Relaxed structures: F-43m BP(100) on Pnma GeS(100)

8 cells of BP(100) on 5 of GeS(100), with [010] along [001]; the film is strained by −0.5% and −2.6% in the plane and +0.9% along its normal. The learned potential PET-MAD placed the film on the substrate, for up to three pairs of terminations. DFT then relaxed up to 6 Å on each side of the interface, with the rest of the substrate held and the rest of the film rigid, and the same atoms of each slab alone.

The strained slab of F-43m BP(100) alone (80 B and 80 P atoms), relaxed in r2SCAN+rVV10:
160
Lattice="0 4.4093 0 -18.0104 0 0 0 0 34.56" pbc="T T F"
B -13.728 3.526 6.721
B -9.226 3.526 6.722
B -4.723 3.526 6.721
B -0.22 3.526 6.721
P -14.976 0.335 6.902
P -10.474 0.335 6.903
P -5.971 0.335 6.902
P -1.468 0.335 6.902
P -16.983 2.308 6.899
P -12.481 2.308 6.899
P -7.978 2.308 6.899
P -3.475 2.307 6.9
B -13.732 1.325 8.142
B -9.229 1.325 8.141
B -4.727 1.325 8.142
B -0.224 1.326 8.142
B -15.984 3.529 8.149
B -11.481 3.529 8.149
B -6.979 3.529 8.149
B -2.476 3.529 8.149
P -17.108 0.224 9.284
P -12.605 0.224 9.284
P -8.103 0.224 9.284
P -3.6 0.224 9.284
P -14.859 2.427 9.284
P -10.356 2.426 9.284
P -5.854 2.427 9.284
P -1.351 2.427 9.284
B -15.983 1.325 10.429
B -11.48 1.325 10.428
B -6.977 1.324 10.428
B -2.475 1.324 10.428
B -13.732 3.53 10.426
B -9.229 3.529 10.426
B -4.727 3.529 10.426
B -0.224 3.53 10.426
P -14.858 0.222 11.567
P -10.355 0.222 11.567
P -5.853 0.222 11.567
P -1.35 0.222 11.567
P -17.108 2.427 11.567
P -12.606 2.427 11.567
P -8.103 2.427 11.567
P -3.6 2.427 11.567
B -13.732 1.325 12.709
B -9.229 1.325 12.709
B -4.726 1.325 12.709
B -0.224 1.325 12.709
B -15.983 3.529 12.709
B -11.48 3.529 12.709
B -6.978 3.529 12.709
B -2.475 3.529 12.709
P -17.108 0.222 13.851
P -12.606 0.222 13.851
P -8.103 0.222 13.851
P -3.601 0.222 13.851
P -14.857 2.427 13.851
P -10.355 2.427 13.851
P -5.852 2.427 13.851
P -1.349 2.427 13.851
B -15.983 1.325 14.993
B -11.48 1.325 14.993
B -6.978 1.325 14.993
B -2.475 1.325 14.993
B -13.732 3.529 14.993
B -9.229 3.529 14.993
B -4.726 3.529 14.993
B -0.224 3.529 14.993
P -14.857 0.222 16.135
P -10.355 0.222 16.135
P -5.852 0.222 16.135
P -1.349 0.222 16.135
P -17.108 2.427 16.135
P -12.606 2.427 16.135
P -8.103 2.427 16.135
P -3.601 2.427 16.135
B -13.732 1.325 17.277
B -9.229 1.325 17.277
B -4.726 1.325 17.277
B -0.224 1.325 17.277
B -15.983 3.529 17.277
B -11.48 3.529 17.277
B -6.978 3.529 17.277
B -2.475 3.529 17.277
P -17.108 0.222 18.419
P -12.606 0.222 18.419
P -8.103 0.222 18.419
P -3.601 0.222 18.419
P -14.857 2.427 18.419
P -10.355 2.427 18.419
P -5.852 2.427 18.419
P -1.349 2.427 18.419
B -15.983 1.325 19.562
B -11.48 1.325 19.562
B -6.978 1.325 19.562
B -2.475 1.325 19.562
B -13.732 3.529 19.562
B -9.229 3.529 19.562
B -4.726 3.529 19.562
B -0.224 3.529 19.562
P -14.857 0.222 20.704
P -10.355 0.222 20.704
P -5.852 0.222 20.704
P -1.349 0.222 20.704
P -17.108 2.427 20.704
P -12.606 2.427 20.704
P -8.103 2.427 20.704
P -3.601 2.427 20.704
B -13.732 1.325 21.846
B -9.229 1.325 21.846
B -4.726 1.325 21.846
B -0.224 1.325 21.846
B -15.983 3.529 21.846
B -11.48 3.529 21.846
B -6.978 3.529 21.846
B -2.475 3.529 21.846
P -17.108 0.222 22.988
P -12.606 0.222 22.988
P -8.103 0.222 22.988
P -3.601 0.222 22.988
P -14.857 2.427 22.988
P -10.355 2.427 22.988
P -5.852 2.427 22.988
P -1.349 2.427 22.988
B -15.982 1.324 24.126
B -11.48 1.324 24.126
B -6.977 1.324 24.126
B -2.475 1.324 24.126
B -13.731 3.529 24.13
B -9.228 3.529 24.13
B -4.726 3.529 24.13
B -0.223 3.529 24.13
P -14.855 0.224 25.263
P -10.352 0.224 25.263
P -5.85 0.224 25.263
P -1.347 0.224 25.263
P -17.108 2.426 25.263
P -12.605 2.426 25.263
P -8.103 2.426 25.263
P -3.6 2.426 25.263
B -13.732 1.327 26.418
B -9.229 1.327 26.418
B -4.726 1.327 26.418
B -0.224 1.327 26.418
B -15.98 3.529 26.416
B -11.478 3.529 26.416
B -6.975 3.529 26.416
B -2.473 3.529 26.416
P -17.221 0.107 27.613
P -12.718 0.107 27.613
P -8.216 0.107 27.613
P -3.713 0.107 27.613
P -14.741 2.544 27.618
P -10.239 2.544 27.618
P -5.736 2.544 27.618
P -1.233 2.544 27.618
B -15.983 1.327 27.911
B -11.48 1.327 27.911
B -6.978 1.327 27.911
B -2.475 1.327 27.911

The interface (80 B, 50 Ge, 80 P and 50 S atoms), relaxed in r2SCAN+rVV10:
260
Lattice="0 4.4093 0 -18.0104 0 0 0 0 64" pbc="T T F"
Ge -15.31 2.646 7.239
Ge -11.707 2.646 7.239
Ge -8.105 2.646 7.239
Ge -4.503 2.646 7.239
Ge -0.901 2.646 7.239
S -17.108 4.247 7.55
S -13.505 4.247 7.55
S -9.903 4.247 7.55
S -6.301 4.247 7.55
S -2.699 4.247 7.55
S -15.305 2.056 9.581
S -11.703 2.056 9.581
S -8.101 2.056 9.581
S -4.499 2.056 9.581
S -0.897 2.056 9.581
Ge -17.107 0.457 9.882
Ge -13.505 0.457 9.882
Ge -9.902 0.457 9.882
Ge -6.3 0.457 9.882
Ge -2.698 0.457 9.882
Ge -15.309 3.83 12.604
Ge -11.707 3.83 12.604
Ge -8.105 3.83 12.604
Ge -4.503 3.83 12.604
Ge -0.901 3.83 12.604
S -17.11 2.235 12.899
S -13.508 2.235 12.899
S -9.906 2.235 12.899
S -6.304 2.235 12.899
S -2.702 2.235 12.899
S -15.309 0.03 14.969
S -11.707 0.03 14.969
S -8.105 0.03 14.969
S -4.503 0.03 14.969
S -0.901 0.03 14.969
Ge -17.11 1.626 15.264
Ge -13.508 1.626 15.264
Ge -9.906 1.626 15.264
Ge -6.304 1.626 15.264
Ge -2.702 1.626 15.264
Ge -15.309 2.784 17.863
Ge -11.707 2.784 17.863
Ge -8.105 2.784 17.863
Ge -4.503 2.784 17.863
Ge -0.901 2.784 17.863
S -17.11 4.379 18.159
S -13.508 4.379 18.159
S -9.906 4.379 18.159
S -6.304 4.379 18.159
S -2.702 4.379 18.159
S -15.309 2.174 20.228
S -11.707 2.174 20.228
S -8.105 2.174 20.228
S -4.503 2.174 20.228
S -0.901 2.174 20.228
Ge -17.11 0.579 20.524
Ge -13.508 0.579 20.524
Ge -9.906 0.579 20.524
Ge -6.304 0.579 20.524
Ge -2.702 0.579 20.524
Ge -15.309 3.83 23.123
Ge -11.707 3.83 23.123
Ge -8.105 3.83 23.123
Ge -4.503 3.83 23.123
Ge -0.901 3.83 23.123
S -17.11 2.235 23.418
S -13.508 2.235 23.418
S -9.906 2.235 23.418
S -6.304 2.235 23.418
S -2.702 2.235 23.418
S -15.309 0.03 25.488
S -11.707 0.03 25.488
S -8.105 0.03 25.488
S -4.503 0.03 25.488
S -0.901 0.03 25.488
Ge -17.11 1.626 25.783
Ge -13.508 1.626 25.783
Ge -9.906 1.626 25.783
Ge -6.304 1.626 25.783
Ge -2.702 1.626 25.783
Ge -8.085 2.771 28.323
Ge -11.675 2.747 28.403
Ge -4.479 2.79 28.373
Ge -15.278 2.771 28.621
Ge -0.852 2.789 28.638
S -9.897 4.342 28.621
S -6.268 4.372 28.654
S -2.639 4.379 28.741
S -13.495 4.333 28.827
S -17.079 4.374 29.079
S -8.068 2.193 30.668
S -4.497 2.217 30.723
S -11.616 2.17 30.771
Ge -6.319 0.591 31.041
S -15.18 2.199 31.002
Ge -9.808 0.541 31.073
Ge -2.793 0.599 31.113
S -0.948 2.256 31.054
Ge -13.323 0.609 31.203
Ge -17.085 0.857 31.313
P -16.574 4.225 33.397
P -12.216 4.267 33.443
P -3.805 0.581 33.548
P -8.237 0.554 33.552
B -16.258 0.851 34.947
B -11.752 0.906 34.919
B -7.093 1.031 34.941
B -2.644 0.988 34.942
B -13.217 3.846 34.948
B -8.735 3.814 34.917
B -4.217 3.837 34.936
B -17.633 3.922 34.935
P -14.695 0.203 35.928
P -10.225 0.177 35.875
P -5.695 0.173 35.943
P -1.157 0.209 35.903
P -12.511 2.343 35.938
P -16.97 2.37 35.91
P -7.874 2.459 35.956
P -3.376 2.452 35.955
B -9.074 1.313 37.044
B -13.64 1.321 37.129
B -4.569 1.341 37.074
B -0.113 1.35 37.1
B -15.776 3.433 37.069
B -11.308 3.444 37.059
B -6.751 3.48 37.148
B -2.224 3.483 37.112
P -16.943 0.185 38.185
P -12.451 0.177 38.205
P -7.932 0.202 38.216
P -3.411 0.205 38.202
P -10.187 2.389 38.229
P -14.706 2.396 38.288
P -5.662 2.393 38.279
P -1.17 2.404 38.294
B -15.832 1.278 39.379
B -11.316 1.279 39.362
B -6.809 1.29 39.384
B -2.31 1.294 39.387
B -13.559 3.501 39.386
B -9.054 3.501 39.365
B -4.532 3.512 39.377
B -0.036 3.512 39.385
P -14.685 0.191 40.518
P -10.183 0.191 40.518
P -5.68 0.191 40.518
P -1.177 0.191 40.518
P -16.936 2.396 40.518
P -12.434 2.396 40.518
P -7.931 2.396 40.518
P -3.429 2.396 40.518
B -13.56 1.294 41.66
B -9.057 1.294 41.66
B -4.554 1.294 41.66
B -0.052 1.294 41.66
B -15.811 3.498 41.66
B -11.308 3.498 41.66
B -6.806 3.498 41.66
B -2.303 3.498 41.66
P -16.936 0.191 42.803
P -12.434 0.191 42.803
P -7.931 0.191 42.803
P -3.429 0.191 42.803
P -14.685 2.396 42.803
P -10.183 2.396 42.803
P -5.68 2.396 42.803
P -1.177 2.396 42.803
B -15.811 1.294 43.945
B -11.308 1.294 43.945
B -6.806 1.294 43.945
B -2.303 1.294 43.945
B -13.56 3.498 43.945
B -9.057 3.498 43.945
B -4.554 3.498 43.945
B -0.052 3.498 43.945
P -14.685 0.191 45.087
P -10.183 0.191 45.087
P -5.68 0.191 45.087
P -1.177 0.191 45.087
P -16.936 2.396 45.087
P -12.434 2.396 45.087
P -7.931 2.396 45.087
P -3.429 2.396 45.087
B -13.56 1.294 46.229
B -9.057 1.294 46.229
B -4.554 1.294 46.229
B -0.052 1.294 46.229
B -15.811 3.498 46.229
B -11.308 3.498 46.229
B -6.806 3.498 46.229
B -2.303 3.498 46.229
P -16.936 0.191 47.371
P -12.434 0.191 47.371
P -7.931 0.191 47.371
P -3.429 0.191 47.371
P -14.685 2.396 47.371
P -10.183 2.396 47.371
P -5.68 2.396 47.371
P -1.177 2.396 47.371
B -15.811 1.294 48.514
B -11.308 1.294 48.514
B -6.806 1.294 48.514
B -2.303 1.294 48.514
B -13.56 3.498 48.514
B -9.057 3.498 48.514
B -4.554 3.498 48.514
B -0.052 3.498 48.514
P -14.685 0.191 49.656
P -10.183 0.191 49.656
P -5.68 0.191 49.656
P -1.177 0.191 49.656
P -16.936 2.396 49.656
P -12.434 2.396 49.656
P -7.931 2.396 49.656
P -3.429 2.396 49.656
B -13.56 1.294 50.798
B -9.057 1.294 50.798
B -4.554 1.294 50.798
B -0.052 1.294 50.798
B -15.811 3.498 50.798
B -11.308 3.498 50.798
B -6.806 3.498 50.798
B -2.303 3.498 50.798
P -16.934 0.193 51.917
P -12.432 0.193 51.917
P -7.929 0.193 51.917
P -3.427 0.193 51.917
P -14.684 2.397 51.961
P -10.181 2.397 51.961
P -5.678 2.397 51.961
P -1.176 2.397 51.961
B -15.842 1.263 53.078
B -11.339 1.263 53.078
B -6.837 1.263 53.078
B -2.334 1.263 53.078
B -13.522 3.529 53.078
B -9.02 3.529 53.078
B -4.517 3.529 53.078
B -0.014 3.529 53.078
P -14.682 0.191 54.232
P -10.179 0.191 54.232
P -5.676 0.191 54.232
P -1.174 0.191 54.232
P -16.934 2.396 54.251
P -12.431 2.396 54.251
P -7.929 2.396 54.251
P -3.426 2.396 54.251
B -13.894 1.626 55.23
B -9.391 1.626 55.23
B -4.888 1.626 55.23
B -0.386 1.626 55.23
B -15.469 3.166 55.231
B -10.967 3.166 55.231
B -6.464 3.166 55.231
B -1.962 3.166 55.231
P -14.692 2.387 56.718
P -10.189 2.387 56.718
P -5.687 2.387 56.718
P -1.184 2.387 56.718

The strained slab of F-43m BP(100) alone (80 B and 80 P atoms), relaxed in r2SCAN+rVV10:
160
Lattice="0 4.4093 0 -18.0104 0 0 0 0 38.4" pbc="T T F"
P -17.307 0.604 7.622
P -12.804 0.604 7.622
P -8.301 0.604 7.622
P -3.799 0.604 7.621
B -16.157 1 9.025
B -11.655 1 9.025
B -7.153 1 9.026
B -2.65 1 9.025
B -17.72 3.876 9.023
B -13.218 3.876 9.022
B -8.715 3.877 9.023
B -4.212 3.877 9.022
P -14.72 0.178 10.034
P -10.218 0.177 10.034
P -5.715 0.178 10.034
P -1.213 0.178 10.034
P -16.879 2.477 10.053
P -12.376 2.477 10.053
P -7.874 2.478 10.053
P -3.371 2.478 10.053
B -13.568 1.345 11.16
B -9.066 1.345 11.16
B -4.562 1.345 11.16
B -0.06 1.344 11.16
B -15.745 3.483 11.249
B -11.243 3.483 11.249
B -6.74 3.483 11.249
B -2.237 3.483 11.249
P -16.916 0.217 12.322
P -12.413 0.217 12.322
P -7.91 0.217 12.321
P -3.408 0.217 12.322
P -14.649 2.405 12.382
P -10.146 2.406 12.382
P -5.644 2.405 12.382
P -1.141 2.405 12.382
B -15.791 1.304 13.492
B -11.289 1.304 13.492
B -6.786 1.304 13.492
B -2.283 1.304 13.492
B -13.523 3.523 13.492
B -9.02 3.524 13.492
B -4.517 3.524 13.492
B -0.015 3.524 13.492
P -14.658 0.209 14.633
P -10.156 0.209 14.633
P -5.653 0.209 14.633
P -1.151 0.209 14.633
P -16.91 2.414 14.633
P -12.407 2.414 14.633
P -7.904 2.414 14.633
P -3.402 2.414 14.633
B -13.533 1.312 15.775
B -9.03 1.312 15.775
B -4.527 1.312 15.775
B -0.025 1.312 15.775
B -15.784 3.516 15.775
B -11.281 3.516 15.775
B -6.779 3.516 15.775
B -2.276 3.516 15.775
P -16.91 0.209 16.917
P -12.407 0.209 16.917
P -7.904 0.209 16.917
P -3.402 0.209 16.917
P -14.658 2.414 16.917
P -10.156 2.414 16.917
P -5.653 2.414 16.917
P -1.151 2.414 16.917
B -15.784 1.312 18.059
B -11.281 1.312 18.059
B -6.779 1.312 18.059
B -2.276 1.312 18.059
B -13.533 3.516 18.059
B -9.03 3.516 18.059
B -4.527 3.516 18.059
B -0.025 3.516 18.059
P -14.658 0.209 19.201
P -10.156 0.209 19.201
P -5.653 0.209 19.201
P -1.151 0.209 19.201
P -16.91 2.414 19.201
P -12.407 2.414 19.201
P -7.904 2.414 19.201
P -3.402 2.414 19.201
B -13.533 1.312 20.343
B -9.03 1.312 20.343
B -4.527 1.312 20.343
B -0.025 1.312 20.343
B -15.784 3.516 20.343
B -11.281 3.516 20.343
B -6.779 3.516 20.343
B -2.276 3.516 20.343
P -16.91 0.209 21.486
P -12.407 0.209 21.486
P -7.904 0.209 21.486
P -3.402 0.209 21.486
P -14.658 2.414 21.486
P -10.156 2.414 21.486
P -5.653 2.414 21.486
P -1.151 2.414 21.486
B -15.784 1.312 22.628
B -11.281 1.312 22.628
B -6.779 1.312 22.628
B -2.276 1.312 22.628
B -13.533 3.516 22.628
B -9.03 3.516 22.628
B -4.527 3.516 22.628
B -0.025 3.516 22.628
P -14.658 0.209 23.77
P -10.156 0.209 23.77
P -5.653 0.209 23.77
P -1.151 0.209 23.77
P -16.91 2.414 23.77
P -12.407 2.414 23.77
P -7.904 2.414 23.77
P -3.402 2.414 23.77
B -13.533 1.312 24.912
B -9.03 1.312 24.912
B -4.527 1.312 24.912
B -0.025 1.312 24.912
B -15.784 3.516 24.912
B -11.281 3.516 24.912
B -6.779 3.516 24.912
B -2.276 3.516 24.912
P -16.907 0.211 26.032
P -12.405 0.211 26.032
P -7.902 0.211 26.032
P -3.4 0.211 26.032
P -14.657 2.415 26.075
P -10.154 2.415 26.075
P -5.652 2.415 26.075
P -1.149 2.415 26.075
B -15.815 1.281 27.193
B -11.312 1.281 27.193
B -6.81 1.281 27.193
B -2.307 1.281 27.193
B -17.998 3.547 27.192
B -13.495 3.547 27.192
B -8.993 3.547 27.192
B -4.49 3.547 27.192
P -14.655 0.209 28.346
P -10.152 0.209 28.346
P -5.65 0.209 28.346
P -1.147 0.209 28.346
P -16.907 2.414 28.365
P -12.404 2.414 28.365
P -7.902 2.414 28.365
P -3.399 2.414 28.365
B -13.867 1.644 29.344
B -9.364 1.644 29.344
B -4.862 1.644 29.344
B -0.359 1.644 29.344
B -15.443 3.184 29.346
B -10.94 3.184 29.346
B -6.437 3.184 29.346
B -1.935 3.184 29.346
P -14.665 2.406 30.833
P -10.162 2.406 30.833
P -5.66 2.406 30.833
P -1.157 2.406 30.833
